Relaxed point defects in Na2Mg5Al4P8 (P1)

Each is one defect in a periodic cell, named by the atoms that it adds and removes. Nearby atoms may have rearranged, and its site needn't be the most stable one. Unless it was free, the lattice is the bulk crystal's, which may come from another functional.

Na in place of one P atom (Al12Mg15Na7P23, charge +1, atomic moments summing to 0.3 μB), relaxed in r2SCAN:
57
Lattice="-7.0835 -0.0174 6.7991 0.009 -8.2673 6.8541 6.9833 8.1314 6.7253" pbc="T T T"
P 0.325 1.189 1.944
Al -0.556 -0.961 2.5
Al 0.48 1.192 4.307
Mg 0.512 -3.09 4.366
Mg -2.968 -0.987 4.375
P -0.529 -0.886 4.949
P 2.822 1.009 4.886
P -0.711 -5.187 5.082
P 3.138 4.878 5.105
Mg -2.056 -3.2 6.836
Na 1.727 -1.165 6.8
Na -1.868 0.965 6.776
Na 1.741 2.692 6.849
Mg 5.266 5.084 6.767
P 4.185 6.928 8.408
P -2.931 -1.262 8.458
P 3.988 3.024 8.521
P 0.636 5.115 8.481
P -2.939 -5.026 8.608
P -3.092 3.043 8.588
P 0.42 0.688 8.659
Mg -4.317 0.812 9.015
Al -4.195 -3.109 9.208
Mg 2.894 0.762 9.156
Mg -0.622 2.979 9.166
Al 2.958 5.045 9.189
Al -0.623 -1.412 9.266
Mg -0.321 -4.519 9.425
Al 2.746 -3.299 9.511
Al -2.95 -5.204 11.022
Al -2.997 2.877 11.044
Al 4.022 2.883 10.968
Mg -2.981 -1.088 11.077
Al 0.525 0.896 11.083
Mg 0.587 5.036 11.207
Mg 4.058 -1.158 11.262
P -4.161 -7.112 11.71
P -4.113 -3.251 11.744
P -0.567 -1.103 11.681
P 2.827 0.989 11.732
P 3.032 4.897 11.667
P -0.718 2.9 11.771
P -0.717 -5.066 11.964
Mg 0.774 -2.926 12.648
Na 1.661 2.925 13.547
Na -5.384 -5.309 13.608
Na -1.831 0.824 13.553
Na 5.234 0.939 13.574
Mg -2.277 -3.407 13.681
P 0.485 5.16 15.273
P -2.963 -1.46 15.358
P 0.366 0.791 15.467
Mg 2.849 0.791 15.8
Mg -0.682 3.001 15.975
Al -0.646 -1.254 16.111
Al 0.501 0.938 17.87
P -0.574 -1.088 18.534

Na in place of one P atom (Al12Mg15Na7P23, charge +3, atomic moments summing to 0.3 μB), loosely relaxed in r2SCAN:
57
Lattice="-7.0835 -0.0174 6.7991 0.009 -8.2673 6.8541 6.9833 8.1314 6.7253" pbc="T T T"
P 0.611 0.998 1.978
Al -0.531 -0.978 2.617
Mg -2.914 -0.959 4.335
Al 0.655 1.084 4.449
Mg 0.734 -2.983 4.49
P -0.708 -5.057 5.003
P -0.518 -0.916 5.02
P 2.82 1.003 5.439
Al 4.047 2.952 5.562
Mg -1.747 -3.04 6.7
Na -1.781 0.955 6.732
Mg 5.457 5.374 6.799
Na 1.325 3.07 6.968
Mg -5.247 -0.665 7.127
P 4 3.193 8.281
P -2.871 -1.267 8.407
P 4.22 7.01 8.41
P -6.335 -2.85 8.539
P -2.992 -5.132 8.645
P 0.742 -3.015 8.591
P 0.528 5.21 8.599
Mg 2.754 0.801 8.725
P 0.195 1.051 8.757
Al 2.905 5.143 9.121
Mg -0.549 -5.088 9.283
Al -4.012 -3.13 9.308
Al 3.037 -3.119 9.317
Al -0.596 -1.107 9.256
Na -3.807 1.549 9.411
Mg -0.884 3.25 9.434
Al 4.026 2.951 10.852
Al -2.945 -5.255 11.092
Mg -3.053 -0.941 11.136
Al 0.516 1.047 11.12
Mg 0.69 -3.112 11.231
Mg 4.115 -1.021 11.239
Mg 0.622 5.092 11.235
P 2.846 1.077 11.52
P 3.069 4.957 11.612
P 3.146 -3.302 11.72
P -0.578 -1.002 11.686
P -3.913 -3.231 11.772
P -4.209 -7.155 11.897
P -0.701 -5.196 11.901
P -0.718 3.025 11.993
Mg -1.627 -2.805 13.395
Na 1.793 2.938 13.524
Na -5.364 -5.09 13.603
Na 5.205 1.033 13.573
Na -1.598 0.673 13.675
P -2.767 -1.331 15.355
P 0.391 0.903 15.567
Mg 2.828 0.781 15.844
Mg -0.648 3.159 15.893
Al -0.547 -1.135 16.229
Al 0.483 1.084 17.928
P -0.475 -0.991 18.735

Na in place of one P atom (Al12Mg15Na7P23, charge -1, atomic moments summing to 0.3 μB), relaxed in r2SCAN:
57
Lattice="-7.0835 -0.0174 6.7991 0.009 -8.2673 6.8541 6.9833 8.1314 6.7253" pbc="T T T"
Al -0.122 -0.474 2.276
Mg -2.534 -0.964 4.355
Mg 0.516 -2.84 4.467
Al 0.258 0.65 4.63
P 2.68 1.107 4.904
P -0.683 -5.146 5.038
P -0.57 -1.131 5.897
Na -5.172 -1.089 6.644
Na 1.632 3.006 6.794
Mg 5.221 5.059 6.76
Mg -1.713 -3.144 7.031
Na -2.042 1.014 6.963
P 4.452 7.038 8.423
P 3.993 3.146 8.51
P 0.661 5.206 8.517
P -2.93 -5.098 8.622
P -6.418 -2.926 8.609
P -2.997 -1.222 8.596
P -3.184 3.109 8.566
P 0.352 0.91 8.744
P 0.555 -3.185 8.786
Mg 2.815 0.847 9.042
Mg -4.657 0.88 9.144
Mg -0.709 3.124 9.18
Al 3.001 5.195 9.211
Al -4.135 -3.142 9.331
Al 2.87 -3.133 9.335
Al -0.665 -1.158 9.277
Mg -0.455 -5.475 9.448
Al -3.138 2.963 11.007
Al 4.026 2.98 10.964
Al -2.987 -5.255 11.079
Al 0.462 1.018 11.126
Mg 0.584 5.049 11.101
Mg 4.055 -1.057 11.187
Mg -3.109 -0.997 11.188
Mg 0.525 -3.172 11.392
P -4.171 -7.211 11.699
P 2.812 1.082 11.679
P 3.057 5.011 11.658
P -4.069 -3.278 11.777
P 3.039 -3.255 11.816
P -0.656 -0.988 11.75
P -0.835 3.031 11.819
P -0.809 -5.289 12.051
Mg -2.041 -3.204 13.55
Na 5.215 0.977 13.475
Na -5.42 -5.119 13.566
Na -1.887 0.938 13.555
Na 1.687 2.996 13.566
P -2.896 -1.318 15.297
P 0.382 0.865 15.424
Mg 2.872 0.726 15.79
Mg -0.648 3.097 15.982
Al -0.609 -1.182 16.067
Al 0.49 0.992 17.822
P -0.574 -1.045 18.512

Na in place of one P atom (Al12Mg15Na7P23, charge -3, atomic moments summing to 0.3 μB), loosely relaxed in r2SCAN:
57
Lattice="-7.0835 -0.0174 6.7991 0.009 -8.2673 6.8541 6.9833 8.1314 6.7253" pbc="T T T"
Al 0.209 0.477 1.873
Mg -2.544 -0.962 4.091
Mg 0.427 -2.827 4.21
Al 0.591 0.519 4.362
P -0.71 -5.117 5.01
P 2.846 1.076 5.125
P -0.584 -1.076 5.599
Na -5.135 -1.075 6.699
Na 1.535 2.951 6.805
Na -1.958 1.002 6.859
Mg 5.433 5.248 7.036
Mg -1.472 -3.034 7.083
P 4.065 6.961 8.313
P 3.948 3.141 8.517
P 0.469 5.115 8.535
P -2.876 -1.261 8.637
P -2.927 -5.047 8.679
P -3.19 3.089 8.659
P 0.348 0.889 8.773
P 0.549 -3.129 8.871
Mg 2.823 0.849 9.052
Al 2.806 5.183 9.122
Al -4.187 -3.152 9.294
Mg -4.332 0.862 9.272
Mg -0.764 3.066 9.252
Al 2.855 -3.169 9.435
Al -0.622 -1.141 9.45
Mg -0.524 -5.352 9.643
Al 3.994 3.035 10.944
Al -3.052 -5.172 11.133
Al -3.102 2.958 11.123
Mg 0.535 5.039 11.142
Al 0.47 1.058 11.161
Mg -3.072 -1.068 11.258
Mg 4.016 -1.079 11.308
Mg 0.506 -3.111 11.509
P 3.001 5.057 11.576
P -4.178 -7.186 11.693
P 2.809 1.108 11.687
P -4.225 -3.24 11.774
P 3.001 -3.288 11.863
P -0.622 -0.932 11.857
P -0.811 3.02 11.888
P -0.94 -5.044 12.216
Na 5.1 1.064 13.504
Mg -2.11 -3.21 13.613
Na -1.882 0.939 13.618
Na 1.746 3.006 13.556
Na -5.514 -5.244 13.678
P 0.581 4.995 15.197
P -2.949 -1.353 15.372
P 0.331 0.781 15.476
Mg 2.828 0.771 15.805
Mg -0.669 3 15.952
Al -0.674 -1.237 16.133
Al 0.465 0.989 17.87
P -0.603 -1.046 18.564

Na in place of one Al atom (Al11Mg15Na7P24, charge -2), relaxed in r2SCAN:
57
Lattice="-7.0835 -0.0174 6.7991 0.009 -8.2673 6.8541 6.9833 8.1314 6.7253" pbc="T T T"
P 0.37 0.894 1.838
Al -0.585 -1.06 2.689
Mg -3.062 -1.014 4.398
Mg 0.549 -3.139 4.492
Na 0.517 1.007 4.715
P -0.719 -5.26 5.061
P -0.763 -1.219 5.147
Mg -1.887 -3.024 6.709
Na 1.713 3.014 6.712
Na -1.921 0.969 6.783
Mg 5.29 5.114 6.759
P 4.179 6.924 8.435
P -2.839 -1.238 8.531
P 4.02 3.096 8.471
P 0.634 5.16 8.502
P -3.002 -5.029 8.585
P 0.4 0.883 8.638
P -3.081 3.094 8.566
P 0.664 -3.104 8.699
Mg 2.868 0.795 8.92
Mg -0.635 3.095 9.149
Mg -4.316 0.856 9.25
Al 2.917 5.07 9.186
Al 2.955 -3.18 9.327
Al -4.146 -3.062 9.285
Al -0.56 -1.169 9.339
Mg -0.573 -5.202 9.45
Al 4.037 2.913 10.915
Al 0.544 1.036 11.041
Al -2.931 2.945 11.026
Al -3.033 -5.133 11.067
Mg 4.085 -1.083 11.14
Mg 0.597 5.075 11.14
Mg -2.91 -1.019 11.201
Mg 0.642 -3.113 11.369
P 2.85 1.028 11.612
P -4.205 -7.092 11.715
P 2.989 4.865 11.667
P 3.142 -3.294 11.797
P -4.107 -3.175 11.759
P -0.477 -0.96 11.756
P -3.97 1.09 11.815
P -0.667 3.033 11.8
P -0.903 -4.978 12.075
Mg -2.04 -3.234 13.549
Na -1.734 0.935 13.523
Na 1.679 2.979 13.533
Na 5.248 0.867 13.563
Na -5.449 -5.326 13.704
P -2.845 -1.363 15.253
P 0.524 5.131 15.349
P 0.394 0.816 15.457
Mg 2.863 0.817 15.823
Mg -0.649 3.015 15.993
Al -0.599 -1.226 16.085
Al 0.477 0.939 17.872
P -0.578 -1.084 18.524

Na in place of one Al atom (Al11Mg15Na7P24, charge -1, atomic moments summing to 0.5 μB), relaxed in r2SCAN:
57
Lattice="-7.0835 -0.0174 6.7991 0.009 -8.2673 6.8541 6.9833 8.1314 6.7253" pbc="T T T"
P 0.431 0.886 1.967
Al -0.584 -1.113 2.742
Mg -3.077 -1.018 4.442
Mg 0.554 -3.165 4.51
Na 0.51 0.982 4.827
P -0.729 -5.276 5.082
P -0.763 -1.244 5.174
Mg -1.881 -3.09 6.715
Na 1.732 3.048 6.713
Na -1.906 0.971 6.767
Mg 5.286 5.135 6.752
P -2.83 -1.273 8.493
P -3.071 3.135 8.509
P 4.021 3.095 8.473
P 0.654 5.176 8.514
P 4.201 6.935 8.458
P -2.993 -5.055 8.596
P 0.4 0.886 8.609
P 0.658 -3.098 8.679
Mg 2.861 0.807 8.951
Mg -4.196 0.842 9.106
Mg -0.62 3.103 9.117
Al 2.93 5.068 9.208
Al -4.145 -3.086 9.28
Al 2.942 -3.144 9.298
Al -0.558 -1.162 9.311
Mg -0.577 -5.171 9.477
Al 4.025 2.904 10.925
Al -2.944 3.019 10.94
Al 0.531 1.043 11.018
Al -3.033 -5.144 11.082
Mg -2.919 -1.056 11.141
Mg 4.082 -1.068 11.139
Mg 0.586 5.074 11.147
Mg 0.627 -3.091 11.362
P 2.829 1.026 11.622
P -4.214 -7.094 11.75
P -0.506 -0.938 11.734
P -3.962 1.108 11.693
P 2.976 4.853 11.684
P 3.121 -3.273 11.78
P -4.106 -3.179 11.756
P -0.709 3.018 11.783
P -0.894 -4.978 12.075
Mg -2.054 -3.226 13.542
Na -1.741 0.923 13.541
Na 1.671 2.949 13.544
Na 5.226 0.867 13.592
Na -5.453 -5.282 13.692
P -2.841 -1.337 15.246
P 0.529 5.12 15.356
P 0.394 0.817 15.47
Mg 2.857 0.806 15.847
Mg -0.655 3.009 16.002
Al -0.597 -1.221 16.094
Al 0.474 0.934 17.883
P -0.587 -1.082 18.549

Mg in place of one P atom (Al12Mg16Na6P23, charge +1), relaxed in r2SCAN:
57
Lattice="-7.0835 -0.0174 6.7991 0.009 -8.2673 6.8541 6.9833 8.1314 6.7253" pbc="T T T"
P 0.258 1.221 1.998
Al -0.543 -0.945 2.576
Al 0.443 1.236 4.339
Mg 0.476 -3.123 4.428
Mg -2.965 -0.997 4.517
P 2.798 0.971 4.943
P -0.721 -5.236 5.123
P -0.466 -0.875 5.056
P 3.226 4.828 5.216
Mg 1.781 -0.902 6.664
Na -1.907 0.987 6.818
Na 1.785 2.75 6.863
Mg 5.246 5.189 6.872
Mg -1.985 -3.224 6.989
P -3.06 -1.226 8.43
P 0.499 0.597 8.503
P 0.634 5.102 8.478
P 3.989 3.034 8.558
P 4.181 6.956 8.554
P -3.012 -5.02 8.692
P -3.066 2.981 8.655
Al -0.669 -1.519 9.034
Mg -4.391 0.814 9.018
Mg 2.949 0.767 9.147
Mg -0.573 2.907 9.116
Al -4.259 -3.084 9.216
Al 2.949 5.047 9.261
Mg -0.258 -4.432 9.476
Al 2.614 -3.436 9.584
Mg -2.948 -1.083 10.999
Al 0.568 0.794 10.984
Al 4.018 2.867 11.003
Al -2.992 -5.179 11.081
Al -2.935 2.842 11.089
Mg 4.017 -1.223 11.222
Mg 0.576 4.979 11.218
P -0.524 -1.2 11.498
P 2.831 0.938 11.708
P -0.645 2.77 11.701
P 3.032 4.87 11.734
P -4.19 -7.102 11.794
P -4.149 -3.175 11.817
P -0.747 -5.055 12.012
Mg 0.816 -2.943 12.6
Na -1.746 0.759 13.518
Na 5.18 0.892 13.605
Na 1.642 2.855 13.559
Na -5.426 -5.272 13.672
Mg -2.282 -3.479 13.746
P -3.065 -1.517 15.313
P 0.423 5.154 15.326
P 0.353 0.756 15.504
Mg 2.829 0.796 15.903
Mg -0.694 2.968 16.016
Al -0.678 -1.292 16.093
Al 0.473 0.897 17.915
P -0.616 -1.145 18.525

Mg in place of one P atom (Al12Mg16Na6P23, charge +3), relaxed in r2SCAN:
57
Lattice="-7.0835 -0.0174 6.7991 0.009 -8.2673 6.8541 6.9833 8.1314 6.7253" pbc="T T T"
Al -0.45 -0.925 2.649
Mg -2.893 -0.97 4.297
Mg 0.725 -3.012 4.549
Al 0.512 1.029 4.634
P 2.81 1.105 4.942
P -0.702 -5.082 5.089
P -0.547 -0.967 5.091
Mg -5.158 -1.346 6.625
Mg 5.011 4.954 6.711
Na 1.674 3.063 6.825
Mg -1.701 -3.22 6.927
Na -1.921 0.976 6.882
P 4.303 6.977 8.406
P -2.988 -1.257 8.464
P -3.187 3.106 8.542
P 0.562 5.219 8.513
P -6.29 -2.848 8.588
P 3.963 3.162 8.56
P -2.957 -5.187 8.655
P 0.567 -3.099 8.652
P 0.364 0.888 8.711
Mg 2.823 0.833 9.071
Mg -4.449 0.911 9.175
Mg -0.723 3.08 9.177
Al 2.876 5.161 9.185
Al 2.906 -3.109 9.302
Al -0.643 -1.127 9.334
Mg -0.521 -5.261 9.399
Al -4.026 -3.182 9.37
Al -3.091 2.994 10.981
Al 3.99 2.982 11.001
Al -2.979 -5.346 11.121
Al 0.478 1.02 11.122
Mg 0.479 5.013 11.095
Mg -3.057 -1.016 11.197
Mg 0.568 -3.121 11.323
Mg 4.075 -1.053 11.256
P 2.808 1.085 11.711
P 2.956 5.021 11.708
P -4.264 -7.235 11.849
P -3.923 -3.3 11.804
P 3.02 -3.265 11.784
P -0.641 -0.995 11.763
P -0.842 3.004 11.841
P -0.738 -5.282 11.962
Na 5.155 0.947 13.518
Na -5.335 -5.075 13.565
Mg -1.864 -2.99 13.607
Na -1.871 0.93 13.603
Na 1.63 2.938 13.572
P -2.863 -1.285 15.367
P 0.322 0.926 15.501
Mg 2.77 0.706 15.751
Mg -0.685 3.179 15.989
Al -0.601 -1.139 16.145
Al 0.442 1.03 17.878
P -0.503 -1.031 18.666

Mg in place of one P atom (Al12Mg16Na6P23, charge +5), relaxed in r2SCAN:
57
Lattice="-7.0835 -0.0174 6.7991 0.009 -8.2673 6.8541 6.9833 8.1314 6.7253" pbc="T T T"
P 0.383 1.043 1.953
Al -0.533 -1.047 2.572
Al 0.488 1.144 4.332
Mg 0.492 -3.131 4.444
Mg -2.949 -1.027 4.451
P 2.823 0.923 4.926
P -0.461 -0.909 5.092
P 3.133 4.838 5.054
P -0.752 -5.185 5.161
Mg 1.784 -0.787 6.615
Mg -2.271 -3.443 6.729
Na -1.89 0.97 6.738
Na 1.778 2.769 6.84
Mg 5.365 5.14 6.812
P -2.821 -1.404 8.435
P 0.589 5.158 8.398
P 0.518 0.76 8.533
P 4.01 3.049 8.498
P 4.221 6.912 8.46
P -3.126 2.968 8.626
P -3.096 -5.11 8.655
Mg -4.284 0.655 9.023
Mg -0.597 3.028 9.134
Mg 2.98 0.817 9.219
Al 2.934 5.052 9.169
Al -4.205 -3.149 9.335
Mg -0.756 -5.138 9.447
Al -0.8 -0.887 9.407
Al 3.397 -3.274 9.614
Al 4.019 2.928 10.95
Al -3.093 -5.282 11.122
Al 0.612 0.994 11.111
Al -2.958 2.777 11.118
Mg -2.952 -1.185 11.205
Mg 0.551 5.061 11.165
Mg 3.981 -1.09 11.491
P 2.957 4.895 11.631
P -0.508 -1.006 11.672
P -0.693 2.906 11.728
P -4.228 -7.202 11.78
P 2.84 1.055 11.764
P -0.752 -5.101 11.946
P -4.148 -3.256 11.861
Mg 0.742 -2.935 12.584
Na -5.42 -5.437 13.607
Na -1.77 0.922 13.575
Na 5.227 0.89 13.621
Na 1.573 2.929 13.587
Mg -2.23 -3.507 13.666
P -3.073 -1.441 15.185
P 0.529 5.147 15.347
P 0.315 0.802 15.504
Mg 2.777 0.675 15.843
Mg -0.679 3.017 16.025
Al -0.678 -1.229 16.093
Al 0.437 0.904 17.912
P -0.66 -1.127 18.516

Mg in place of one P atom (Al12Mg16Na6P23, charge -1), loosely relaxed in r2SCAN:
57
Lattice="-7.0835 -0.0174 6.7991 0.009 -8.2673 6.8541 6.9833 8.1314 6.7253" pbc="T T T"
Al 0.033 -0.648 2.143
Mg 0.492 -2.778 4.341
Mg -2.553 -0.953 4.339
Al 0.355 0.621 4.442
P 2.708 1.103 4.917
P -0.673 -5.123 5.011
P -0.575 -1.078 5.793
Mg -5.222 -1.053 6.718
Na 1.604 2.967 6.796
Mg 5.226 4.969 6.816
Mg -1.647 -3.093 7.002
Na -2.007 1.045 6.955
P 4.498 7.021 8.444
P -3.051 -1.239 8.511
P 0.689 5.187 8.55
P -3.228 3.117 8.574
P 3.972 3.146 8.559
P -2.895 -5.123 8.665
P 0.352 0.936 8.741
P 0.551 -3.116 8.797
Mg 2.816 0.823 9.068
Mg -4.791 0.92 9.119
Mg -0.742 3.137 9.165
Al 3.004 5.213 9.235
Al -4.144 -3.195 9.27
Al -0.672 -1.121 9.266
Al 2.866 -3.115 9.371
Mg -0.418 -5.405 9.548
Al -3.156 2.957 10.998
Al 4.019 2.99 11.007
Al -2.983 -5.227 11.123
Mg -3.157 -0.993 11.12
Al 0.444 1.03 11.119
Mg 0.579 5.012 11.131
Mg 4.094 -1.067 11.26
Mg 0.507 -3.104 11.43
P -4.142 -3.264 11.706
P -0.71 -0.95 11.723
P 2.812 1.075 11.693
P 3.038 5.056 11.713
P -4.191 -7.223 11.759
P 3.033 -3.257 11.836
P -0.855 3.024 11.821
P -0.856 -5.156 12.154
Mg -2.128 -3.214 13.534
Na 5.285 1.008 13.541
Na -5.457 -5.037 13.571
Na -1.907 0.91 13.556
Na 1.704 2.89 13.578
P 0.576 5.036 15.137
P -2.846 -1.326 15.355
P 0.416 0.829 15.434
Mg 2.911 0.716 15.814
Mg -0.656 3.027 15.956
Al -0.555 -1.208 16.099
Al 0.496 0.999 17.823
P -0.501 -1.046 18.581

Mg in place of one P atom (Al12Mg16Na6P23, charge -3), relaxed in r2SCAN:
57
Lattice="-7.0835 -0.0174 6.7991 0.009 -8.2673 6.8541 6.9833 8.1314 6.7253" pbc="T T T"
P 0.346 1.25 1.894
Al -0.461 -0.915 2.576
Al 0.503 1.36 4.261
Mg 0.384 -3.166 4.512
Mg -2.876 -1.003 4.478
P 2.811 1.245 4.869
P -0.405 -0.75 4.998
P 3.32 4.961 5.471
Na -1.848 1.045 6.792
Na 1.729 3.007 6.816
Mg 5.426 5.285 6.827
Mg -1.983 -3.126 6.957
Mg 0.792 -1.856 7.189
P -3.114 -1.16 8.523
P -3.015 3.211 8.536
P -3.018 -5.02 8.585
P 3.964 2.932 8.615
P 0.705 5.037 8.625
P 4.259 6.949 8.577
P 0.328 0.463 8.735
Al 2.603 -3.082 8.853
Mg 2.824 0.651 9.121
Mg -4.282 1.029 9.054
Mg -0.463 -4.443 9.245
Mg -0.589 2.903 9.225
Al 3.024 5.011 9.236
Al -4.244 -3.08 9.261
Al -0.911 -1.638 9.478
Al -2.962 -5.122 10.994
Al 4.033 2.729 11.007
Al -3.019 3.142 11.011
Mg 4.112 -1.29 11.141
Mg -3.167 -0.965 11.163
Al 0.463 0.771 11.174
Mg 0.679 4.947 11.232
Mg 0.99 -2.968 11.379
P -4.104 -7.104 11.731
P -4.156 -3.214 11.704
P 2.806 0.839 11.727
P 3.148 4.83 11.728
P 6.3 2.712 11.752
P -0.681 2.848 11.789
P -0.725 -4.989 11.879
P -0.713 -1.124 11.919
Na -5.375 -5.227 13.525
Mg -1.899 -3.117 13.524
Na 5.21 0.828 13.561
Na -1.885 0.913 13.599
Na 1.675 2.835 13.553
P -2.754 -1.359 15.337
P 0.476 0.716 15.438
P 0.418 5.104 15.373
Mg 2.915 0.789 15.869
Mg -0.686 2.87 16.004
Al -0.515 -1.307 16.158
Al 0.551 0.838 17.86
P -0.492 -1.17 18.615

Mg in place of one P atom (Al12Mg16Na6P23, charge +2, atomic moments summing to 0.3 μB), relaxed in r2SCAN:
57
Lattice="-7.0835 -0.0174 6.7991 0.009 -8.2673 6.8541 6.9833 8.1314 6.7253" pbc="T T T"
P 0.295 1.173 1.99
Al -0.533 -0.977 2.574
Al 0.454 1.205 4.34
Mg 0.497 -3.128 4.414
Mg -2.96 -1.002 4.503
P 2.803 0.957 4.93
P -0.734 -5.211 5.127
P -0.461 -0.899 5.072
P 3.144 4.843 5.117
Mg 1.81 -0.9 6.653
Na -1.894 0.976 6.811
Na 1.764 2.739 6.845
Mg 5.229 5.182 6.831
Mg -2.076 -3.289 6.876
P -2.923 -1.288 8.447
P 0.48 0.604 8.531
P 3.991 3.049 8.527
P 0.622 5.104 8.485
P 4.193 6.943 8.533
P -3.117 2.991 8.639
P -2.978 -5.04 8.693
Mg -4.352 0.757 8.994
Mg 2.936 0.792 9.149
Mg -0.608 2.93 9.128
Al -4.216 -3.1 9.237
Al -0.586 -1.479 9.194
Al 2.944 5.051 9.246
Mg -0.362 -4.553 9.474
Al 2.69 -3.352 9.525
Mg -2.928 -1.098 11.041
Al 0.565 0.841 11.02
Al 4.013 2.885 10.982
Al -2.993 -5.202 11.102
Al -2.969 2.842 11.077
Mg 4.01 -1.186 11.231
Mg 0.559 4.993 11.222
P -0.522 -1.142 11.601
P 2.831 0.97 11.71
P -0.681 2.808 11.711
P 3.006 4.878 11.713
P -4.193 -7.12 11.798
P -4.138 -3.186 11.824
P -0.741 -5.07 12.014
Mg 0.785 -2.921 12.678
Na -1.757 0.797 13.532
Na 5.189 0.89 13.608
Na 1.638 2.862 13.563
Na -5.435 -5.294 13.663
Mg -2.284 -3.477 13.73
P -3.066 -1.489 15.292
P 0.471 5.154 15.321
P 0.353 0.771 15.512
Mg 2.833 0.778 15.9
Mg -0.69 2.987 16.005
Al -0.674 -1.276 16.099
Al 0.468 0.904 17.922
P -0.631 -1.137 18.528

Mg in place of one P atom (Al12Mg16Na6P23, charge +4, atomic moments summing to 0.2 μB), loosely relaxed in r2SCAN:
57
Lattice="-7.0835 -0.0174 6.7991 0.009 -8.2673 6.8541 6.9833 8.1314 6.7253" pbc="T T T"
P 0.357 1.094 1.969
Al -0.525 -1.023 2.567
Al 0.475 1.159 4.336
Mg 0.508 -3.13 4.429
Mg -2.948 -1.017 4.457
P 2.814 0.934 4.925
P 3.094 4.845 5.038
P -0.747 -5.19 5.138
P -0.459 -0.912 5.083
Mg 1.797 -0.831 6.64
Mg -2.215 -3.402 6.754
Na -1.889 0.951 6.774
Na 1.764 2.748 6.841
Mg 5.327 5.139 6.807
P 0.59 5.133 8.435
P -2.804 -1.389 8.456
P 4.006 3.057 8.496
P 4.218 6.916 8.473
P 0.487 0.703 8.556
P -3.152 2.985 8.623
P -3.015 -5.095 8.672
Mg -4.301 0.679 9.002
Mg -0.626 2.999 9.139
Mg 2.951 0.824 9.192
Al 2.934 5.055 9.187
Al -4.183 -3.147 9.303
Al -0.652 -1.154 9.388
Mg -0.592 -4.895 9.469
Al 3.063 -3.282 9.544
Al 4.015 2.917 10.954
Al -3.041 -5.265 11.119
Mg -2.937 -1.15 11.14
Al 0.585 0.947 11.092
Al -2.983 2.811 11.09
Mg 0.548 5.036 11.175
Mg 3.99 -1.121 11.375
P 2.969 4.893 11.65
P -0.516 -1.04 11.708
P 2.834 1.03 11.744
P -0.709 2.884 11.73
P -4.216 -7.175 11.784
P -4.132 -3.237 11.842
P -0.75 -5.104 11.996
Mg 0.74 -2.943 12.629
Na -5.433 -5.373 13.627
Na -1.786 0.896 13.571
Na 5.22 0.897 13.621
Na 1.608 2.913 13.578
Mg -2.249 -3.479 13.693
P -3.078 -1.444 15.231
P 0.531 5.151 15.334
P 0.332 0.793 15.503
Mg 2.806 0.709 15.858
Mg -0.677 3.012 16.014
Al -0.678 -1.243 16.097
Al 0.448 0.903 17.913
P -0.652 -1.132 18.519

Mg in place of one P atom (Al12Mg16Na6P23, charge -2, atomic moments summing to 0.2 μB), relaxed in r2SCAN:
57
Lattice="-7.0835 -0.0174 6.7991 0.009 -8.2673 6.8541 6.9833 8.1314 6.7253" pbc="T T T"
P 0.345 1.237 1.904
Al -0.484 -0.914 2.565
Al 0.511 1.323 4.272
Mg 0.436 -3.147 4.487
Mg -2.891 -1.001 4.458
P 2.813 1.212 4.888
P -0.419 -0.779 4.997
P 3.31 4.948 5.428
Na -1.858 1.03 6.793
Na 1.735 2.997 6.814
Mg 5.403 5.282 6.812
Mg -2.013 -3.115 6.967
Mg 0.835 -1.847 7.216
P -3.1 -1.172 8.533
P -3.009 3.181 8.545
P -3.013 -5.024 8.583
P 3.962 2.946 8.608
P 0.687 5.05 8.612
P 4.243 6.952 8.551
P 0.345 0.463 8.72
Al 2.627 -3.118 8.909
Mg 2.834 0.663 9.115
Mg -4.282 1.006 9.065
Mg -0.451 -4.461 9.241
Mg -0.58 2.903 9.218
Al 3.006 5.014 9.222
Al -4.241 -3.087 9.261
Al -0.89 -1.603 9.471
Al -2.951 -5.149 10.999
Al 4.023 2.763 11.007
Al -3.004 3.104 11.021
Mg 4.102 -1.276 11.145
Mg -3.153 -0.98 11.178
Al 0.473 0.768 11.161
Mg 0.657 4.961 11.224
Mg 0.971 -2.976 11.403
P -4.111 -7.107 11.731
P -4.129 -3.231 11.707
P 2.809 0.859 11.726
P 3.125 4.846 11.726
P -0.679 2.839 11.784
P 6.296 2.773 11.774
P -0.716 -5.018 11.884
P -0.709 -1.128 11.914
Na -5.351 -5.24 13.537
Na 1.665 2.853 13.549
Mg -1.846 -3.139 13.551
Na -1.885 0.913 13.602
Na 5.213 0.854 13.559
P -2.778 -1.375 15.326
P 0.423 5.127 15.356
P 0.449 0.743 15.455
Mg 2.895 0.791 15.857
Mg -0.696 2.909 16.006
Al -0.537 -1.293 16.148
Al 0.542 0.873 17.87
P -0.506 -1.143 18.6
